Relaxed surfaces of InAgGeS4 (I-4)

Miller indices refer to the conventional cell with roughly a = 5.5 Å, c = 10.6 Å. A slab's termination, or an adsorbate's site, needn't be the most stable one. Unless it was free, the lattice is the bulk crystal's, which may come from another functional.

A (001) slab (6 Ag, 6 Ge, 6 In and 24 S atoms), relaxed in r2SCAN+rVV10 with the first 24 atoms held:
42
Lattice="5.3154 0 0 0 10.6308 0 0 0 31.4783" pbc="T T F"
S 3.968 1.077 11.462
S 1.348 4.238 11.462
S 3.968 6.393 11.462
S 1.348 9.553 11.462
Ag 0 2.658 12.893
Ag 0 7.973 12.893
S 1.58 1.31 14.323
S 3.735 4.005 14.323
S 1.58 6.625 14.323
S 3.735 9.321 14.323
In 0 0 15.739
Ge 2.658 2.658 15.739
In 0 5.315 15.739
Ge 2.658 7.973 15.739
S 4.005 1.58 17.155
S 1.31 3.735 17.155
S 4.005 6.896 17.155
S 1.31 9.051 17.155
Ag 2.658 0 18.586
Ag 2.658 5.315 18.586
S 1.077 1.348 20.016
S 4.238 3.968 20.016
S 1.077 6.663 20.016
S 4.238 9.283 20.016
Ag 2.657 -0.001 8.097
S 0.945 1.486 8.638
S 4.127 4.107 8.584
S 1.189 6.523 8.583
S 4.37 9.145 8.638
In 2.708 2.755 10.043
Ge 0 5.315 10
In 2.606 7.875 10.043
Ge 0 0 10.071
Ge 5.28 0.071 21.44
Ge 0.035 5.245 21.44
In 2.658 7.973 21.4
In 2.658 2.657 21.478
S 3.839 6.257 22.849
S 1.477 9.69 22.849
S 4.09 1.2 22.885
S 1.226 4.116 22.884
Ag 0 7.974 23.396

A (001) slab (3 Ag, 3 Ge, 3 In and 12 S atoms), relaxed in r2SCAN+rVV10 with the first 10 atoms held:
21
Lattice="5.3154 0 0 0 5.3154 0 0 0 30.0478" pbc="T T F"
Ag 2.658 0 11.462
S 4.005 1.58 12.893
S 1.31 3.735 12.893
In 0 0 14.309
Ge 2.658 2.658 14.309
S 1.58 1.31 15.724
S 3.735 4.005 15.724
Ag 0 2.658 17.155
S 3.968 1.077 18.586
S 1.348 4.238 18.586
S 4.067 1.164 7.235
S 1.248 4.152 7.235
Ge 0 0 8.632
In 2.658 2.658 8.606
S 1.083 1.347 10.082
S 4.232 3.968 10.082
Ge 0 0 20
In 2.658 2.658 19.955
S 0.983 1.479 21.476
S 4.332 3.836 21.476
Ag 2.658 0 22.066

A (105) slab (5 Ag, 5 Ge, 5 In and 20 S atoms), relaxed in r2SCAN+rVV10 with the first 14 atoms held:
35
Lattice="5.3154 0 0 -2.6577 14.4566 0 0 0 25.269" pbc="T T F"
S 3.968 3.79 10.941
In 0 14.255 11.11
S 1.58 10.016 11.386
Ag 0 5.806 11.634
S 1.348 1.809 11.79
Ge 2.658 11.812 12.157
S 3.735 7.608 12.418
S 1.31 13.36 13.034
In 0 9.369 13.204
S 1.58 5.13 13.479
Ag 0 0.92 13.727
S -1.31 11.38 13.883
Ge 2.658 6.926 14.25
S 3.735 2.722 14.511
S 4.035 5.539 7.259
S -1.096 9.075 8.01
Ag 2.644 1.546 8.209
S 0.904 3.104 8.16
Ge -0.326 7.168 8.323
In 2.566 4.763 9.114
S 4.354 0.362 9.263
S 1.341 6.875 9.715
Ag -0.231 10.426 9.809
Ge 0.002 2.253 10.084
S -1.563 12.497 10.292
S 1.356 8.551 15.078
In -0.062 4.524 15.358
S 1.592 0.258 15.588
Ag 2.357 10.838 15.648
S 3.9 6.488 15.985
Ge 2.579 2.145 16.384
In 2.281 14.133 17.049
S 1.383 3.791 17.179
S 1.428 12.018 17.46
S 3.857 1.611 18.074

A (103) slab (4 Ag, 4 Ge, 4 In and 16 S atoms), relaxed in r2SCAN+rVV10 with the first 12 atoms held:
28
Lattice="5.3154 0 0 -2.6577 9.7968 0 0 0 25.8136" pbc="T T F"
Ge 0 3.308 10.658
S -1.348 5.008 11.184
Ag 0 7.125 11.43
S -1.58 9.053 11.811
In 2.658 1.145 12.202
S 1.348 3.254 12.436
S 1.58 6.859 13.377
Ge 2.658 8.779 13.747
S 3.968 0.682 14.273
Ag 0 2.799 14.519
S 3.735 4.727 14.9
In 0 6.616 15.291
S -1.206 5.833 7.214
S -1.13 9.458 7.302
Ge -0.314 7.654 7.952
Ag 2.403 1.415 8.7
S 1.056 3.554 8.691
In 2.599 5.423 9.151
S 1.386 7.648 9.33
S 4.266 1.37 10.285
S -1.296 8.741 15.49
S 1.598 2.558 16.504
Ge 2.629 4.53 16.869
S 1.34 6.29 17.32
Ag 2.419 8.651 17.358
In -0.338 2.279 18.092
S 3.896 4.419 18.636
S 4.157 0.31 18.975
